Relaxed structures from a DFT study of interstitial H in amorphous In-Ga-Zn oxide (In:Ga:Zn = 2:3:1)

They can include metastable forms and reference structures, such as a clean host or a free molecule. Learned potentials proposed many of the starting structures, and made any amorphous part.

A periodic cell (Ga36HIn24O102Zn12, charge -1), relaxed in r2SCAN:
175
Lattice="13.0269 0 0 0 13.0269 0 0 0 13.0269" pbc="T T T"
O 0.793 0.558 0.12
O 6.485 6.345 0.172
Ga 9.533 8.783 0.216
Ga 3.895 9.766 0.247
Ga 9.847 0.098 0.338
O 11.241 9.621 0.421
O 3.204 8.047 0.588
O 5.546 10.683 0.631
O 3.305 0.264 0.819
Ga 1.962 12.001 0.851
O 8.45 12.06 0.887
In 4.335 3.993 1.11
O 5.998 2.61 1.206
Ga 4.874 12.396 1.192
O 2.415 3.246 1.342
In 10.042 3.253 1.313
Zn 6.802 9.225 1.292
O 0.552 6.381 1.383
O 12.111 2.882 1.513
Ga 12.609 4.748 1.454
O 9.286 8.135 1.918
O 3.358 10.96 1.874
O 0.459 11.674 1.871
O 10.645 0.505 1.952
In 12.687 0.747 2.045
Ga 6.591 6.257 2.012
O 10.829 5.122 2.237
In 12.357 9.975 2.205
Zn 3.831 7.445 2.278
O 5.86 7.936 2.449
O 6.154 -0.001 2.479
O 8.152 5.541 2.575
Ga 7.691 11.929 2.571
Ga 6.75 1.812 2.676
O 8.583 2.468 2.715
O 5.317 5.043 2.659
Ga 9.72 6.536 2.823
Ga 1.735 3.102 3.024
O 7.46 10.118 3.006
O 2.876 5.981 3.069
O 0.899 8.985 3.077
O 1.244 1.364 3.246
O 0.507 4.453 3.265
In 1.009 6.87 3.41
O 10.751 10.072 3.518
Ga 9.05 9.314 3.714
In 2.569 10.311 3.66
O 3.574 8.484 3.909
In 10.126 0.977 4.028
O 8.492 12.707 3.98
In 7.995 4.026 4.127
Ga 4.074 5.015 4.052
O 12.087 6.669 4.063
Zn 5.553 9.243 4.051
O 12.091 12.835 4.104
O 6.21 2.729 4.187
O 3.21 3.377 4.21
In 11.772 4.575 4.37
O 9.451 7.604 4.368
O 4.607 10.845 4.59
O 11.308 2.522 4.74
In 0.906 0.248 5.019
O 9.782 4.843 4.96
Zn 11.309 11.255 4.976
Zn 11.382 8.053 5.102
O 1.391 11.232 5.068
O 3.284 0.429 5.211
O 7.148 5.459 5.35
O 8.58 2.236 5.544
O 8.672 10.079 5.503
Ga 3.163 2.187 5.629
O 1.571 7.197 5.609
Ga 3.414 7.703 5.604
Ga 4.649 12.324 5.614
O 4.311 5.887 5.656
O 5.32 8.274 5.915
O 6.264 0.097 6.001
Zn 9.015 6.349 6.002
In 8.142 12.116 6.016
O 10.205 12.58 6.005
O 1.361 2.049 6.092
O 11.993 9.7 6.082
In 6.611 2.154 6.191
Ga 6.223 6.64 6.339
In 10.179 3.184 6.451
O 12.155 4.386 6.657
O 2.981 9.194 6.719
In 1.015 9.924 6.666
H 12.765 0.151 6.828
O 4.516 2.661 6.838
O 10.732 7.226 6.788
O 1.989 4.537 6.998
O 7.759 7.486 7.039
Ga 7.961 9.258 7.012
Ga 0.582 3.34 7.138
Ga 1.462 6.292 7.206
Ga 4.758 9.704 7.173
O 6.532 10.404 7.226
Ga 11.271 0.157 7.366
O 4.285 11.615 7.388
In 4.039 4.795 7.591
O 9.412 4.723 7.751
O 10.766 1.807 7.922
In 11.055 8.938 7.935
O 5.869 5.758 7.953
O 3.093 6.695 8.025
O 1.23 11.601 7.958
O 7.07 2.781 8.17
In 11.261 5.762 8.203
O 8.137 12.612 8.167
O 0.203 6.672 8.442
O 9.163 9.645 8.396
Zn 6.177 11.888 8.524
Ga 2.916 12.107 8.522
O 2.873 0.953 8.656
Ga 4.505 1.914 8.663
O 12.966 9.408 8.657
O 11.227 11.865 8.727
O 0.391 2.841 8.886
Ga 8.175 4.069 8.924
O 4.831 8.892 8.888
O 5.614 0.615 9.206
O 4.108 3.575 9.295
Ga 12.952 11.469 9.277
Ga 3.587 7.663 9.485
In 7.623 1.177 9.602
Zn 11.093 2.626 9.615
Ga 6.37 6.4 9.596
O 10.795 7.439 9.581
In 9.239 11.441 9.578
Ga 1.45 1.56 9.656
Ga 0.349 7.935 9.802
O 9.14 2.776 9.959
O 11.486 4.682 9.991
O 7.196 7.957 10.147
O 3.176 11.278 10.071
O 0.437 0.095 10.159
O 6.749 10.899 10.224
O 7.613 5.225 10.253
Zn 9.134 8.317 10.261
O 2.125 8.467 10.294
O 4.649 6.399 10.415
Ga 5.928 9.299 10.371
O 1.671 5.419 10.947
O 10.087 10.029 10.924
Ga 2.003 10.254 10.924
In 0.18 3.895 11.041
O 0.111 10.616 10.961
O 8.549 12.814 11.004
In 3.436 4.328 11.082
O 1.862 2.542 11.178
O 11.926 2.188 11.286
O 6.969 2.413 11.295
In 11.239 6.271 11.466
O 12.938 7.564 11.535
Ga 8.669 2.95 11.744
O 4.774 8.92 11.743
Ga 12.606 0.588 11.76
Ga 11.527 10.577 11.902
O 9.528 7.291 12.093
Zn 8.056 5.906 12.198
In 7.221 11.565 12.205
O 4.247 2.799 12.304
O 11.262 12.405 12.304
Zn 4.822 7.036 12.401
Ga 5.796 1.832 12.537
O 12.308 4.915 12.636
O 5.805 0.037 12.674
O 9.175 4.415 12.691
In 1.613 6.665 12.684
O 2.337 10.601 12.655
O 7.924 9.557 12.81
O 9.386 1.795 12.947
O 3.622 5.513 12.865
Zn 2.447 1.815 12.982

A periodic cell (Ga36HIn24O102Zn12, charge -1), relaxed in HSE06:
175
Lattice="13.0269 0 0 0 13.0269 0 0 0 13.0269" pbc="T T T"
O 0.793 0.564 0.134
O 6.5 6.368 0.185
Ga 9.532 8.776 0.216
Ga 3.878 9.75 0.256
Ga 9.876 0.099 0.367
O 11.239 9.62 0.406
O 3.196 8.02 0.581
O 5.519 10.685 0.643
O 3.313 0.215 0.822
Ga 1.967 11.96 0.869
O 8.458 12.083 0.872
In 4.344 3.982 1.099
O 5.989 2.606 1.198
Ga 4.907 12.405 1.166
In 10.018 3.27 1.319
Zn 6.803 9.259 1.302
O 2.449 3.222 1.357
O 0.558 6.356 1.378
O 12.075 2.885 1.51
Ga 12.578 4.748 1.456
O 0.435 11.671 1.85
O 9.298 8.134 1.914
O 3.307 10.896 1.88
O 10.67 0.481 1.978
In 12.699 0.752 2.042
Ga 6.58 6.267 2.019
O 10.812 5.134 2.246
In 12.349 9.975 2.188
Zn 3.823 7.438 2.283
O 6.175 0.015 2.459
O 5.855 7.95 2.458
O 5.285 5.063 2.643
O 8.131 5.558 2.604
Ga 7.715 11.953 2.563
Ga 6.752 1.832 2.676
O 8.57 2.498 2.707
Ga 9.701 6.541 2.823
Ga 1.739 3.104 3.024
O 7.505 10.146 2.984
O 2.856 5.982 3.08
O 0.866 8.974 3.073
O 1.24 1.369 3.244
O 0.486 4.428 3.249
In 1.002 6.866 3.402
O 10.759 10.098 3.503
Ga 9.068 9.336 3.711
In 2.546 10.283 3.67
O 3.549 8.47 3.922
In 10.165 0.959 4.037
O 8.504 12.742 3.974
In 8.001 4.03 4.147
Ga 4.057 5.017 4.051
O 12.115 6.643 4.09
Zn 5.509 9.224 4.065
O 12.118 12.844 4.124
O 6.217 2.737 4.192
O 3.2 3.38 4.221
In 11.77 4.57 4.376
O 9.48 7.627 4.359
O 4.591 10.843 4.586
O 11.282 2.532 4.743
In 0.932 0.249 5.01
O 9.787 4.85 4.965
Zn 11.334 11.252 4.979
Zn 11.401 8.031 5.113
O 1.396 11.232 5.07
O 3.294 0.436 5.216
O 7.157 5.482 5.343
O 8.654 10.103 5.496
Ga 3.165 2.191 5.635
O 8.562 2.273 5.554
O 1.577 7.162 5.61
Ga 3.399 7.688 5.618
Ga 4.648 12.315 5.614
O 4.309 5.874 5.656
O 5.294 8.264 5.927
O 6.268 0.093 5.98
Zn 9.014 6.37 5.987
In 8.152 12.134 5.999
O 10.213 12.587 5.997
O 1.366 2.041 6.093
O 12.009 9.69 6.086
In 6.606 2.144 6.191
Ga 6.222 6.644 6.339
In 10.17 3.195 6.45
O 12.163 4.38 6.657
O 2.96 9.19 6.722
In 1.014 9.947 6.681
H 12.781 0.15 6.835
O 4.517 2.661 6.845
O 10.736 7.22 6.799
O 1.994 4.522 7.027
O 7.753 7.511 7.014
Ga 7.956 9.279 7.008
Ga 0.583 3.33 7.143
Ga 1.462 6.276 7.208
Ga 4.739 9.699 7.182
O 6.511 10.392 7.232
Ga 11.279 0.175 7.353
O 4.27 11.612 7.385
In 4.041 4.799 7.598
O 9.433 4.713 7.772
O 10.771 1.819 7.904
O 5.861 5.77 7.949
In 11.059 8.924 7.932
O 3.09 6.687 8.026
O 1.229 11.606 7.971
O 8.136 12.604 8.145
O 7.09 2.779 8.163
In 11.27 5.758 8.203
O 0.205 6.675 8.438
O 9.182 9.659 8.372
Zn 6.184 11.878 8.531
Ga 2.916 12.117 8.528
O 2.869 0.959 8.677
Ga 4.495 1.918 8.664
O 12.954 9.411 8.652
O 11.233 11.898 8.725
O 0.385 2.829 8.885
Ga 8.188 4.062 8.933
O 4.814 8.902 8.899
O 5.62 0.626 9.176
O 4.108 3.582 9.3
Ga 12.948 11.486 9.281
Ga 3.585 7.661 9.479
In 9.261 11.454 9.545
In 7.621 1.177 9.581
Zn 11.102 2.636 9.602
Ga 6.368 6.402 9.592
O 10.8 7.442 9.576
Ga 1.441 1.565 9.669
Ga 0.356 7.943 9.79
O 9.145 2.768 9.965
O 11.503 4.699 9.994
O 7.193 7.963 10.132
O 3.157 11.293 10.076
O 0.444 0.095 10.176
O 7.607 5.225 10.243
O 6.724 10.894 10.239
Zn 9.136 8.329 10.261
O 2.125 8.48 10.269
O 4.653 6.411 10.406
Ga 5.916 9.294 10.381
O 10.088 10.051 10.901
Ga 1.997 10.255 10.918
O 1.664 5.393 10.991
O 0.103 10.615 10.951
O 8.539 12.809 10.952
In 0.163 3.894 11.07
In 3.414 4.293 11.09
O 1.85 2.545 11.188
O 11.938 2.183 11.273
O 6.983 2.389 11.293
In 11.262 6.299 11.45
O 12.963 7.557 11.523
Ga 8.68 2.915 11.749
Ga 12.614 0.592 11.77
O 4.78 8.914 11.762
Ga 11.52 10.585 11.894
O 9.542 7.289 12.087
Zn 8.059 5.897 12.196
In 7.25 11.575 12.185
O 4.246 2.772 12.297
O 11.27 12.409 12.312
Zn 4.831 7.02 12.392
Ga 5.803 1.829 12.528
O 12.266 4.92 12.638
O 2.329 10.584 12.648
O 5.829 0.034 12.661
O 9.126 4.383 12.714
In 1.622 6.653 12.695
O 3.643 5.485 12.849
O 7.938 9.579 12.818
Zn 2.456 1.79 12.997
O 9.42 1.786 12.955

A periodic cell (Ga36HIn24O102Zn12, charge +1), relaxed in r2SCAN:
175
Lattice="13.0269 0 0 0 13.0269 0 0 0 13.0269" pbc="T T T"
O 0.744 0.555 0.051
O 9.527 1.774 0.083
O 6.518 6.296 0.116
Ga 9.534 8.767 0.197
Ga 3.905 9.737 0.172
O 11.241 9.607 0.408
Ga 9.891 0.066 0.588
O 3.239 8.029 0.567
O 5.553 10.667 0.552
O 3.248 0.203 0.708
Ga 1.949 11.918 0.826
O 8.397 12.1 0.935
In 4.323 3.961 1.091
Ga 4.838 12.377 1.075
O 5.993 2.593 1.218
Zn 6.804 9.217 1.245
O 2.433 3.119 1.338
In 9.782 3.508 1.332
O 0.555 6.563 1.343
Ga 12.591 5.005 1.47
O 11.832 2.754 1.713
O 3.377 10.939 1.802
In 12.7 0.675 1.869
O 9.29 8.179 1.925
O 0.455 11.688 1.92
Ga 6.607 6.206 1.95
O 10.826 5.208 2.191
Zn 3.903 7.371 2.226
In 12.341 9.95 2.192
O 10.73 0.189 2.266
O 5.904 7.893 2.393
O 5.989 13.004 2.435
O 8.202 5.461 2.456
O 5.321 5.022 2.638
Ga 7.52 11.904 2.557
Ga 6.631 1.757 2.723
O 8.499 2.479 2.715
H 11.785 2.75 2.696
Ga 9.68 6.572 2.817
Ga 1.705 3.039 2.994
O 2.86 5.922 2.976
O 0.921 9.034 3.048
O 7.432 10.093 3.014
O 0.42 4.378 3.092
O 1.007 1.346 3.312
In 1.102 6.968 3.386
O 10.751 10.233 3.504
In 2.676 10.25 3.593
Ga 9.091 9.354 3.685
O 3.613 8.407 3.864
O 8.134 12.861 3.949
In 9.767 1.121 4.01
Ga 4.051 5.01 4.021
O 12.184 6.668 4.018
Zn 5.609 9.201 4.028
In 7.923 4.06 4.138
O 6.157 2.732 4.222
O 3.139 3.38 4.196
O 9.524 7.642 4.349
In 11.813 4.649 4.41
O 11.244 2.526 4.507
O 4.659 10.823 4.57
O 9.787 4.867 4.904
O 1.559 11.197 4.975
In 1.15 0.194 5.09
Zn 11.442 7.97 5.124
Zn 11.197 11.192 5.129
O 3.328 0.493 5.16
O 7.176 5.652 5.168
O 8.544 2.343 5.527
O 8.726 10.091 5.483
O 4.317 5.869 5.623
O 1.605 7.16 5.562
Ga 3.43 7.699 5.602
Ga 4.619 12.305 5.593
Ga 3.182 2.248 5.656
O 9.979 12.717 5.78
O 5.321 8.283 5.896
O 12.454 12.53 5.922
Zn 9.024 6.383 5.968
In 7.991 12.067 5.973
O 6.184 0.12 6.053
O 12.007 9.59 6.069
O 1.4 2.032 6.152
In 6.586 2.144 6.225
Ga 6.224 6.662 6.305
In 10.228 3.198 6.378
O 12.178 4.368 6.594
In 1.009 10.011 6.605
O 2.968 9.204 6.682
O 10.733 7.169 6.783
O 4.523 2.689 6.857
O 1.991 4.544 7.003
O 7.763 7.492 7.031
Ga 7.979 9.26 6.992
Ga 11.201 0.098 7.13
Ga 4.749 9.715 7.136
O 6.548 10.431 7.15
Ga 0.598 3.338 7.152
Ga 1.475 6.309 7.186
O 4.264 11.611 7.374
In 4.041 4.818 7.595
O 11.044 1.801 7.712
O 9.463 4.663 7.733
O 5.896 5.736 7.889
In 11.072 8.895 7.93
O 1.229 11.659 7.924
O 3.107 6.726 7.995
O 8.126 12.613 8.116
O 7.101 2.767 8.175
In 11.265 5.745 8.222
O 0.197 6.685 8.405
O 9.183 9.634 8.366
Zn 6.162 11.888 8.509
Ga 2.915 12.105 8.536
O 11.207 11.887 8.56
O 2.858 0.954 8.659
Ga 4.48 1.918 8.683
O 12.97 9.437 8.652
O 0.378 2.871 8.906
Ga 8.244 4.017 8.932
O 4.847 8.915 8.852
O 5.593 0.616 9.201
Ga 12.909 11.478 9.204
O 4.104 3.588 9.292
Zn 11.21 2.564 9.484
Ga 6.395 6.395 9.528
Ga 3.602 7.694 9.467
In 9.247 11.449 9.51
In 7.606 1.151 9.578
Ga 1.429 1.554 9.646
O 10.806 7.434 9.578
Ga 0.338 7.934 9.78
O 9.251 2.678 9.884
O 11.512 4.687 10.012
O 0.346 0.12 10.096
O 7.211 7.946 10.123
O 3.135 11.29 10.096
O 7.644 5.221 10.182
O 6.764 10.9 10.19
Zn 9.145 8.322 10.252
O 2.115 8.456 10.291
Ga 5.952 9.297 10.342
O 4.666 6.392 10.357
O 10.096 10.057 10.88
Ga 1.938 10.254 10.898
O 0.063 10.677 10.934
O 8.575 12.823 10.947
O 1.656 5.401 10.989
In 0.177 3.882 11.078
In 3.443 4.336 11.074
O 1.857 2.527 11.166
O 11.87 2.193 11.267
O 7.119 2.372 11.327
In 11.248 6.254 11.475
O 12.938 7.539 11.516
Ga 12.528 0.572 11.704
Ga 8.889 2.752 11.704
O 4.772 8.884 11.683
Ga 11.5 10.597 11.903
Zn 8.048 5.841 12.083
O 9.532 7.264 12.096
In 7.268 11.595 12.166
O 4.297 2.794 12.263
Zn 4.872 7.001 12.343
O 11.247 12.408 12.435
Ga 5.866 1.852 12.52
O 9.201 4.361 12.545
O 5.817 0.048 12.615
In 1.676 6.746 12.645
O 2.266 10.505 12.648
O 12.249 4.819 12.714
O 7.953 9.585 12.791
Zn 2.493 1.769 12.89
O 3.646 5.504 12.857

A periodic cell (Ga36HIn24O102Zn12, charge +1), relaxed in HSE06:
175
Lattice="13.0269 0 0 0 13.0269 0 0 0 13.0269" pbc="T T T"
O 0.733 0.574 0.066
O 9.534 1.761 0.077
O 6.53 6.316 0.124
Ga 9.539 8.763 0.198
Ga 3.901 9.716 0.169
O 11.244 9.612 0.399
Ga 9.905 0.064 0.596
O 3.239 8.001 0.554
O 5.532 10.656 0.561
O 3.251 0.163 0.703
Ga 1.961 11.881 0.842
O 8.404 12.109 0.921
In 4.328 3.941 1.083
Ga 4.852 12.368 1.065
O 5.99 2.586 1.208
In 9.792 3.486 1.328
O 0.556 6.569 1.347
Zn 6.809 9.234 1.251
O 2.461 3.094 1.36
Ga 12.567 5.035 1.476
O 11.808 2.733 1.718
O 3.354 10.901 1.814
In 12.704 0.67 1.875
O 9.302 8.178 1.922
O 0.443 11.682 1.895
Ga 6.587 6.213 1.954
O 10.802 5.209 2.188
Zn 3.891 7.372 2.233
In 12.335 9.956 2.181
O 10.74 0.19 2.271
O 5.896 7.902 2.399
O 6.007 13.01 2.418
O 8.17 5.484 2.495
Ga 7.539 11.915 2.547
O 5.278 5.041 2.622
Ga 6.637 1.766 2.716
O 8.502 2.491 2.712
H 11.776 2.747 2.696
Ga 9.661 6.573 2.815
Ga 1.696 3.034 2.995
O 2.83 5.939 2.995
O 7.458 10.108 3.001
O 0.392 4.352 3.069
O 0.898 9.041 3.054
O 0.996 1.342 3.32
In 1.091 6.989 3.391
O 10.765 10.231 3.504
In 2.665 10.246 3.609
Ga 9.101 9.366 3.684
O 3.596 8.411 3.872
O 8.15 12.868 3.94
In 9.767 1.131 4.008
Ga 4.021 5.017 4.02
O 12.199 6.644 4.032
Zn 5.584 9.2 4.033
In 7.934 4.061 4.148
O 6.176 2.733 4.219
O 3.123 3.385 4.203
O 9.536 7.652 4.341
In 11.813 4.639 4.413
O 11.229 2.532 4.51
O 4.649 10.828 4.572
O 9.794 4.866 4.909
O 1.555 11.205 4.975
In 1.16 0.202 5.095
Zn 11.447 7.956 5.127
Zn 11.212 11.189 5.136
O 3.333 0.496 5.175
O 7.182 5.618 5.213
O 8.546 2.352 5.525
O 8.713 10.109 5.476
O 4.311 5.866 5.62
O 1.61 7.147 5.567
Ga 3.423 7.696 5.606
Ga 4.624 12.305 5.6
Ga 3.187 2.253 5.659
O 9.989 12.72 5.773
O 5.307 8.277 5.9
O 12.463 12.548 5.918
O 6.196 0.123 6.031
Zn 9.025 6.391 5.961
In 8.004 12.082 5.963
O 12.023 9.584 6.074
O 1.408 2.034 6.155
In 6.592 2.143 6.22
Ga 6.225 6.665 6.307
In 10.225 3.203 6.376
O 12.188 4.362 6.588
In 1.011 10.03 6.609
O 2.958 9.208 6.676
O 10.739 7.162 6.79
O 4.528 2.693 6.858
O 1.997 4.542 7.026
O 7.761 7.514 7.004
Ga 7.979 9.279 6.988
Ga 11.207 0.113 7.118
Ga 4.741 9.714 7.137
O 6.537 10.427 7.149
Ga 0.603 3.337 7.156
Ga 1.479 6.304 7.188
O 4.258 11.613 7.375
In 4.043 4.826 7.601
O 11.029 1.808 7.705
O 9.493 4.648 7.755
O 5.884 5.756 7.892
In 11.078 8.881 7.924
O 1.232 11.654 7.936
O 3.106 6.724 7.996
O 8.127 12.604 8.104
O 7.131 2.764 8.159
In 11.277 5.745 8.223
O 9.204 9.649 8.343
O 0.201 6.692 8.401
Zn 6.17 11.879 8.517
Ga 2.916 12.114 8.541
O 11.218 11.918 8.559
O 2.856 0.96 8.676
Ga 4.472 1.924 8.679
O 12.954 9.443 8.65
O 0.374 2.861 8.902
Ga 8.257 4.013 8.938
O 4.837 8.927 8.855
O 5.603 0.631 9.17
Ga 12.908 11.486 9.207
O 4.103 3.595 9.293
Zn 11.205 2.569 9.482
Ga 6.394 6.394 9.532
Ga 3.606 7.696 9.46
In 9.272 11.46 9.485
In 7.607 1.15 9.559
O 10.811 7.438 9.571
Ga 1.42 1.557 9.655
Ga 0.351 7.948 9.767
O 9.245 2.676 9.901
O 11.53 4.708 10.019
O 0.349 0.121 10.11
O 7.213 7.95 10.107
O 3.119 11.314 10.105
O 7.64 5.218 10.176
O 6.743 10.896 10.204
Zn 9.152 8.334 10.25
O 2.12 8.476 10.258
Ga 5.946 9.29 10.344
O 4.669 6.404 10.351
O 10.102 10.076 10.862
Ga 1.938 10.259 10.896
O 0.063 10.677 10.928
O 8.568 12.812 10.909
O 1.651 5.376 11.03
In 0.161 3.881 11.098
In 3.421 4.298 11.082
O 1.844 2.531 11.174
O 11.882 2.194 11.259
O 7.109 2.342 11.319
In 11.278 6.284 11.46
O 12.968 7.539 11.502
Ga 12.533 0.578 11.713
Ga 8.866 2.735 11.714
O 4.778 8.874 11.69
Ga 11.498 10.605 11.897
Zn 8.057 5.839 12.087
O 9.554 7.264 12.091
In 7.288 11.597 12.15
O 4.287 2.764 12.262
Zn 4.874 6.979 12.333
O 11.252 12.411 12.434
Ga 5.859 1.835 12.515
O 5.832 0.032 12.614
O 9.152 4.329 12.577
O 2.271 10.488 12.645
O 12.234 4.841 12.719
In 1.678 6.726 12.659
O 3.661 5.469 12.845
O 7.968 9.599 12.797
Zn 2.486 1.748 12.906

A periodic cell (Ga36HIn24O102Zn12, charge +1), relaxed in r2SCAN:
175
Lattice="13.0269 0 0 0 13.0269 0 0 0 13.0269" pbc="T T T"
O 0.773 0.533 0.035
O 6.499 6.386 0.157
Ga 9.576 8.783 0.21
Ga 3.875 9.741 0.197
O 11.283 9.633 0.387
O 3.238 8.014 0.556
O 5.537 10.642 0.619
O 3.241 0.229 0.806
O 8.451 12.109 0.808
Ga 1.911 11.959 0.853
In 4.33 3.958 1.109
O 6.008 2.58 1.198
Ga 4.81 12.365 1.153
In 9.952 3.359 1.3
O 0.565 6.349 1.342
Zn 6.814 9.188 1.3
O 2.436 3.127 1.365
Ga 12.609 4.727 1.422
O 11.989 2.823 1.471
In 12.696 0.871 1.844
O 3.352 10.935 1.827
O 9.463 8.193 1.946
O 0.396 11.751 1.917
Ga 6.61 6.244 1.99
O 10.848 5.117 2.201
Zn 3.865 7.384 2.242
In 12.373 9.96 2.19
O 6.073 12.996 2.408
O 10.822 0.2 2.515
O 8.207 5.581 2.535
O 5.888 7.92 2.461
Ga 7.648 11.938 2.477
O 5.348 5.019 2.647
H 10.735 12.263 2.646
Ga 6.692 1.758 2.69
O 8.562 2.477 2.703
Ga 9.797 6.56 2.85
Ga 1.741 3.025 3.042
O 2.886 5.915 3.005
O 0.915 8.948 2.998
O 7.537 10.134 2.955
O 0.487 4.369 3.179
O 1.057 1.327 3.324
In 1.035 6.837 3.359
O 10.732 10.455 3.421
In 2.632 10.221 3.603
Ga 9.16 9.381 3.656
O 3.603 8.412 3.881
O 8.199 12.842 3.934
Ga 4.079 4.996 4.036
O 12.103 6.604 3.993
Zn 5.566 9.19 4.047
In 9.752 1.183 4.134
In 7.948 4.088 4.09
O 6.198 2.734 4.175
O 3.193 3.356 4.221
In 11.781 4.51 4.324
O 9.554 7.682 4.365
O 4.654 10.819 4.6
O 11.268 2.466 4.717
O 9.792 4.867 4.893
O 1.469 11.178 4.935
In 1.101 0.189 5.094
O 3.303 0.467 5.208
Zn 11.473 7.899 5.157
Zn 11.171 11.196 5.192
O 7.165 5.538 5.292
O 1.573 7.148 5.547
O 8.779 10.114 5.475
O 8.535 2.377 5.563
O 4.323 5.872 5.635
Ga 3.403 7.683 5.607
Ga 4.634 12.317 5.602
Ga 3.163 2.229 5.686
O 5.315 8.277 5.906
O 9.95 12.721 5.869
Zn 9.018 6.367 5.966
O 11.99 9.569 6.04
In 7.974 12.061 5.962
O 12.442 12.52 6.019
O 6.2 0.148 6.059
O 1.378 2.031 6.156
In 6.57 2.198 6.193
Ga 6.22 6.656 6.33
In 10.214 3.24 6.444
O 12.17 4.398 6.617
In 0.995 10.006 6.599
O 2.96 9.214 6.66
O 10.717 7.163 6.802
O 4.524 2.695 6.858
O 1.996 4.542 7
O 7.763 7.506 7.004
Ga 8.003 9.265 6.956
Ga 0.581 3.353 7.143
Ga 4.754 9.724 7.101
O 6.581 10.454 7.123
Ga 11.18 0.128 7.196
Ga 1.457 6.298 7.173
O 4.298 11.613 7.386
In 4.038 4.822 7.6
O 9.417 4.716 7.748
O 10.965 1.814 7.8
O 5.891 5.75 7.93
In 11.069 8.886 7.927
O 1.274 11.637 7.925
O 3.102 6.738 7.962
O 7.052 2.787 8.175
In 11.275 5.746 8.219
O 8.131 12.625 8.22
O 0.204 6.704 8.41
O 9.182 9.626 8.36
Zn 6.157 11.889 8.513
Ga 2.944 12.12 8.544
O 2.899 0.97 8.636
O 12.96 9.45 8.622
O 11.206 11.904 8.623
Ga 4.524 1.933 8.685
O 4.853 8.926 8.823
O 0.409 2.888 8.9
Ga 8.18 4.063 8.913
O 5.606 0.61 9.232
Ga 12.936 11.489 9.185
O 4.132 3.598 9.302
Ga 3.598 7.703 9.432
Zn 11.138 2.599 9.54
In 9.244 11.405 9.53
In 7.606 1.185 9.576
Ga 1.469 1.577 9.619
Ga 6.371 6.382 9.582
O 10.804 7.438 9.582
Ga 0.372 7.968 9.768
O 9.17 2.729 9.914
O 11.478 4.675 9.99
O 0.426 0.116 10.066
O 7.208 7.939 10.132
O 3.2 11.328 10.112
O 7.607 5.199 10.25
O 2.138 8.51 10.238
O 6.793 10.882 10.192
Zn 9.141 8.303 10.255
Ga 5.939 9.282 10.315
O 4.642 6.43 10.375
O 1.668 5.409 10.947
O 10.09 10.039 10.899
Ga 1.994 10.287 10.896
O 0.112 10.667 10.899
In 0.177 3.884 11.025
In 3.431 4.315 11.082
O 8.595 12.757 11.086
O 11.901 2.176 11.243
O 1.865 2.531 11.165
O 7.039 2.326 11.319
In 11.275 6.288 11.457
O 12.967 7.581 11.505
Ga 12.602 0.575 11.662
Ga 8.728 2.939 11.711
O 4.775 8.935 11.69
Ga 11.559 10.559 11.857
O 9.553 7.29 12.094
Zn 8.053 5.935 12.164
In 7.094 11.446 12.221
O 4.267 2.773 12.285
O 11.264 12.402 12.257
Zn 4.829 7.03 12.364
Ga 5.806 1.796 12.532
O 12.273 4.868 12.623
O 5.744 13.02 12.622
Ga 9.559 0.026 12.694
O 9.135 4.417 12.666
In 1.636 6.673 12.659
O 2.269 10.548 12.658
O 7.942 9.522 12.828
Zn 2.489 1.775 12.915
O 3.646 5.483 12.856
O 9.477 1.796 12.957
